Relaxed crystal structures

Cu12GaSi3 (P4/mmm), relaxed in r2SCAN:
{"group": "P4/mmm", "cell": {"a": 3.607, "c": 14.446}, "sites": [["Cu", "1a", 0, 0, 0], ["Cu", "1b", 0, 0, 0.5], ["Cu", "2g", 0, 0, 0.2528], ["Cu", "4i", 0, 0.5, 0.1295], ["Cu", "4i", 0, 0.5, 0.376], ["Ga", "1c", 0.5, 0.5, 0], ["Si", "1d", 0.5, 0.5, 0.5], ["Si", "2h", 0.5, 0.5, 0.2516]]}

LaCu5Si3 (Pnma), relaxed in r2SCAN:
{"group": "Pnma", "cell": {"a": 19.634, "b": 4.019, "c": 6.714}, "sites": [["La", "4c", 0.1432, 0.25, 0.8781], ["Cu", "4c", 0.2983, 0.25, 0.6973], ["Cu", "4c", 0.4962, 0.25, 0.3627], ["Cu", "4c", 0.0181, 0.25, 0.6096], ["Cu", "4c", 0.1124, 0.25, 0.359], ["Cu", "4c", 0.2917, 0.25, 0.071], ["Si", "4c", 0.413, 0.25, 0.0726], ["Si", "4c", 0.2351, 0.25, 0.3844], ["Si", "4c", 0.4257, 0.25, 0.6664]]}

YCu5Si3 (Pnma), relaxed in r2SCAN:
{"group": "Pnma", "cell": {"a": 19.3, "b": 3.926, "c": 6.633}, "sites": [["Y", "4c", 0.1438, 0.25, 0.8792], ["Cu", "4c", 0.2982, 0.25, 0.6959], ["Cu", "4c", 0.4971, 0.25, 0.3688], ["Cu", "4c", 0.0166, 0.25, 0.6171], ["Cu", "4c", 0.1135, 0.25, 0.3613], ["Cu", "4c", 0.2924, 0.25, 0.073], ["Si", "4c", 0.4135, 0.25, 0.0858], ["Si", "4c", 0.2378, 0.25, 0.386], ["Si", "4c", 0.4223, 0.25, 0.6576]]}

YCu5Si3 (Cmcm), relaxed in r2SCAN:
{"group": "Cmcm", "cell": {"a": 3.767, "b": 11.959, "c": 11.637}, "sites": [["Y", "4c", 0, 0.164, 0.25], ["Cu", "4a", 0, 0, 0], ["Cu", "8f", 0, 0.1954, 0.5596], ["Cu", "8f", 0, 0.4415, 0.1475], ["Si", "4c", 0, 0.8745, 0.25], ["Si", "8f", 0, 0.3862, 0.5501]]}
